Relaxed structures: Fd-3m Gd2Sn2O7(110) on F-43m NbFeSb(110)

1 cell of Gd2Sn2O7(110) on 3 of NbFeSb(110), with [1-10] along [1-1-2]; the film is strained by −1.8% and −1.8% in the plane and +1.5% along its normal. The learned potential PET-MAD placed the film on the substrate, for up to three pairs of terminations. DFT then relaxed up to 6 Å on each side of the interface, with the rest of the substrate held and the rest of the film rigid, and the same atoms of each slab alone.

The interface (33 Fe, 20 Gd, 33 Nb, 70 O, 33 Sb and 20 Sn atoms), relaxed in r2SCAN+rVV10:
209
Lattice="4.1792 5.9102 0 -8.3583 5.9102 0 0 0 56" pbc="T T F"
Sb -4.182 3.039 6.958
Sb -0.003 3.039 6.958
Sb -4.182 8.949 6.958
Nb -0.002 0.054 7.25
Nb -4.181 5.965 7.25
Nb -0.002 5.965 7.25
Fe -2.087 1.48 7.311
Fe -6.266 7.39 7.311
Fe -2.087 7.39 7.311
Nb -2.089 2.962 9.152
Nb 2.09 2.962 9.152
Fe -4.179 4.489 9.218
Fe 0 4.489 9.218
Nb -2.089 8.872 9.152
Fe -4.179 10.399 9.218
Sb -6.269 5.913 9.287
Sb -2.09 5.913 9.287
Sb 2.09 5.913 9.287
Nb 0.001 0.015 11.347
Sb -4.18 2.97 11.289
Sb -0.001 2.97 11.289
Nb -4.178 5.925 11.347
Nb 0.001 5.925 11.347
Sb -4.18 8.88 11.289
Fe -2.09 1.488 11.356
Fe -6.269 7.399 11.356
Fe -2.09 7.399 11.356
Nb -2.09 2.955 13.411
Nb 2.09 2.955 13.411
Fe -4.179 4.433 13.411
Fe 0 4.433 13.411
Sb -6.269 5.91 13.411
Sb -2.09 5.91 13.411
Sb 2.09 5.91 13.411
Nb -2.09 8.865 13.411
Fe -4.179 10.343 13.411
Nb 0 0 15.5
Fe -2.09 1.478 15.5
Sb -4.179 2.955 15.5
Sb 0 2.955 15.5
Nb -4.179 5.91 15.5
Nb 0 5.91 15.5
Fe -6.269 7.388 15.5
Fe -2.09 7.388 15.5
Sb -4.179 8.865 15.5
Nb -2.09 2.955 17.59
Nb 2.09 2.955 17.59
Fe -4.179 4.433 17.59
Fe 0 4.433 17.59
Sb -6.269 5.91 17.59
Sb -2.09 5.91 17.59
Sb 2.09 5.91 17.59
Nb -2.09 8.865 17.59
Fe -4.179 10.343 17.59
Nb 0 0 19.68
Fe -2.09 1.478 19.68
Sb -4.179 2.955 19.68
Sb 0 2.955 19.68
Nb -4.179 5.91 19.68
Nb 0 5.91 19.68
Fe -6.269 7.388 19.68
Fe -2.09 7.388 19.68
Sb -4.179 8.865 19.68
Nb -2.09 2.955 21.769
Nb 2.09 2.955 21.769
Fe -4.179 4.433 21.769
Fe 0 4.433 21.769
Sb -6.269 5.91 21.769
Sb -2.09 5.91 21.769
Sb 2.09 5.91 21.769
Nb -2.09 8.865 21.769
Fe -4.179 10.343 21.769
Sb -4.138 2.962 23.839
Nb 0.009 5.915 23.836
Fe -2.071 7.396 23.832
Sb -0.024 2.951 23.852
Nb -8.335 5.903 23.87
Nb -4.203 5.909 23.871
Fe -6.285 7.377 23.903
Fe 2.091 7.372 23.854
Sb -4.189 8.861 23.867
Sb -2.094 5.861 25.864
Sb 2.103 5.877 25.912
Nb -1.977 8.87 25.885
Fe -4.19 10.358 25.935
Nb -2.09 2.902 26.006
Nb 1.978 2.939 25.975
Fe -4.167 4.426 25.972
Fe 0 4.44 25.966
Sb -6.27 5.905 26.06
Sb -4.142 8.643 27.645
Nb -0.008 5.89 27.945
Fe -2.06 7.283 27.865
Fe 2.083 7.338 27.928
Sb -0.007 8.838 28.149
Sb -0.048 3.025 28.194
Nb -3.976 5.824 28.151
Nb 4.034 5.934 28.168
Fe -6.294 7.333 28.216
O -4.464 11.05 29.926
Sn -6.256 5.812 30.188
O -6.136 8.038 30.183
O -4.101 6.038 30.373
Gd -3.953 8.534 30.549
O -1.967 9.77 30.78
O -2.241 7.363 31.645
O -3.291 3.648 32.008
Gd 1.179 2.808 32.099
O 0.967 5.124 32.063
Sn -3.024 5.6 32.08
Gd 3.19 5.731 32.147
O -6.885 6.206 32.074
O -0.838 1.988 32.191
Sn -0.918 8.757 32.153
O -4.947 9.372 32.283
O -4.218 6.318 33.532
O -1.821 5.168 33.642
O -0.029 7.716 33.645
O -1.873 9.567 33.73
Gd -1.912 2.725 33.913
Sn -6.152 5.719 33.944
Sn 0.152 5.691 33.861
Gd -4.166 8.756 34.191
O 0.271 3.731 34.317
O 2.052 6.241 34.305
O -6.317 7.707 34.299
O -3.9 11.144 34.317
O -2.981 3.476 35.846
O -5.39 5.233 35.81
O -0.578 6.212 35.809
Gd -0.886 8.634 35.847
O -0.628 1.817 35.88
Sn 1.142 2.761 35.863
Gd -2.957 5.688 35.873
Sn 3.248 5.747 35.87
O -3.005 7.913 35.903
O -5.424 9.643 35.893
O 0.292 3.716 37.436
O 2.067 6.239 37.437
O -6.305 7.72 37.437
O -3.903 11.108 37.437
Gd -1.963 2.764 37.724
Sn -6.142 5.717 37.721
Sn 0.127 5.719 37.723
Gd -4.052 8.672 37.721
O -1.813 5.2 38.008
O -4.201 6.238 38.006
O -0.036 7.721 38.008
O -1.798 9.626 38.006
O -0.933 2.034 39.593
Gd 1.172 2.761 39.593
O -3.304 3.71 39.592
O 0.853 5.196 39.593
Sn -3.008 5.718 39.594
Gd 3.261 5.716 39.593
O -6.866 6.239 39.593
O -2.708 7.726 39.594
Sn -0.917 8.673 39.593
O -5.08 9.401 39.594
O -1.813 5.198 41.179
O -4.202 6.239 41.179
O -0.036 7.72 41.179
O -1.798 9.627 41.178
Gd -1.962 2.762 41.463
Sn -6.141 5.719 41.465
Sn 0.127 5.717 41.463
Gd -4.052 8.675 41.466
O 0.291 3.716 41.749
O 2.067 6.238 41.749
O -6.305 7.721 41.75
O -3.902 11.111 41.751
O -0.618 1.815 43.337
Sn 1.172 2.763 43.335
O -2.99 3.49 43.336
O -5.416 5.196 43.335
Gd -3.007 5.716 43.335
Sn 3.261 5.718 43.336
O -0.597 6.239 43.335
O -3.023 7.945 43.335
Gd -0.917 8.671 43.336
O -5.394 9.62 43.334
O 0.268 3.73 44.873
O 2.05 6.249 44.873
O -6.279 7.72 44.872
O -3.898 11.091 44.872
Gd -4.144 8.737 45.046
Sn -6.141 5.717 45.165
Gd -1.916 2.732 45.275
Sn 0.161 5.695 45.332
O -4.18 6.296 45.478
O -1.855 9.585 45.483
O -1.804 5.199 45.59
O -0.024 7.713 45.594
O -0.813 1.95 46.936
O -6.879 6.239 46.949
Gd 1.176 2.777 47.037
Gd 3.253 5.71 47.033
O -4.922 9.287 46.981
O 1.058 5.062 47.101
Sn -3.111 5.682 47.082
Sn -0.914 8.785 47.084
O -3.28 3.699 47.174
O -2.36 7.478 47.528
O -4.283 6.2 48.649
O -1.797 9.714 48.65
Sn -6.324 5.849 48.814
Gd -4.042 8.67 48.782
O -6.251 7.879 49.082
O -4.032 11.013 49.08

The strained slab of Fd-3m Gd2Sn2O7(110) alone (20 Gd, 70 O and 20 Sn atoms), relaxed in r2SCAN+rVV10:
110
Lattice="4.1792 5.9102 0 -8.3583 5.9102 0 0 0 32" pbc="T T F"
O -6.186 7.83 6.467
O -3.952 10.987 6.467
Sn -6.249 5.811 6.746
Gd -3.934 8.606 6.731
O -4.216 6.16 6.921
O -1.722 9.688 6.92
O -2.246 7.412 7.956
O -3.252 3.691 8.422
Gd 1.265 2.729 8.505
O 1.129 5.026 8.454
Sn -3.056 5.668 8.491
Gd 3.34 5.663 8.506
Sn -0.872 8.758 8.491
O -0.755 1.925 8.561
O -6.779 6.184 8.622
O -4.813 9.228 8.562
O -1.736 5.182 9.955
O 0.028 7.674 9.954
O -4.118 6.286 10.085
O -1.809 9.553 10.085
Gd -1.869 2.712 10.247
Sn 0.234 5.658 10.207
Sn -6.079 5.691 10.433
Gd -4.101 8.725 10.569
O 0.313 3.699 10.69
O 2.107 6.236 10.691
O -6.246 7.695 10.723
O -3.845 11.09 10.724
O -2.917 3.454 12.208
O -5.335 5.165 12.242
Gd -2.886 5.673 12.235
O -0.518 6.191 12.182
Gd -0.819 8.596 12.237
O -0.571 1.795 12.273
Sn 1.186 2.753 12.258
Sn 3.291 5.73 12.259
O -2.947 7.908 12.289
O -5.378 9.627 12.281
O 0.339 3.699 13.828
O 2.114 6.221 13.829
O -6.258 7.703 13.829
O -3.856 11.091 13.829
Gd -1.916 2.747 14.116
Sn -6.095 5.7 14.112
Sn 0.174 5.701 14.114
Gd -4.005 8.655 14.113
O -1.766 5.183 14.4
O -4.154 6.221 14.398
O 0.011 7.703 14.4
O -1.751 9.608 14.398
O -0.886 2.017 15.984
Gd 1.219 2.744 15.985
O -3.257 3.693 15.984
O 0.9 5.178 15.984
Sn -2.961 5.701 15.985
Gd 3.308 5.698 15.985
O -6.819 6.222 15.985
O -2.661 7.708 15.986
Sn -0.871 8.656 15.985
O -5.033 9.383 15.986
O -1.766 5.18 17.571
O -4.155 6.221 17.571
O 0.011 7.703 17.571
O -1.751 9.609 17.57
Gd -1.915 2.744 17.855
Sn -6.095 5.701 17.857
Sn 0.174 5.7 17.855
Gd -4.005 8.657 17.858
O 0.338 3.698 18.14
O 2.114 6.221 18.14
O -6.258 7.703 18.142
O -3.855 11.093 18.142
O -0.571 1.798 19.729
Sn 1.219 2.745 19.727
O -2.943 3.473 19.728
O -5.369 5.178 19.727
Gd -2.961 5.698 19.727
Sn 3.308 5.701 19.728
O -0.551 6.222 19.727
O -2.976 7.927 19.727
Gd -0.87 8.654 19.727
O -5.347 9.603 19.726
O 0.315 3.712 21.265
O 2.097 6.231 21.265
O -6.232 7.703 21.264
O -3.851 11.073 21.264
Gd -4.097 8.72 21.438
Sn -6.094 5.699 21.557
Gd -1.869 2.715 21.667
Sn 0.208 5.678 21.724
O -4.133 6.279 21.87
O -1.809 9.568 21.875
O -1.757 5.182 21.981
O 0.023 7.696 21.986
O -0.766 1.933 23.328
O -6.832 6.221 23.341
Gd 1.223 2.76 23.429
Gd 3.3 5.692 23.425
O -4.875 9.27 23.373
O 1.105 5.045 23.492
Sn -3.064 5.664 23.474
Sn -0.868 8.768 23.476
O -3.233 3.682 23.566
O -2.313 7.461 23.919
O -4.236 6.183 25.041
O -1.75 9.697 25.042
Sn -6.277 5.832 25.206
Gd -3.995 8.652 25.174
O -6.204 7.861 25.474
O -3.985 10.995 25.472
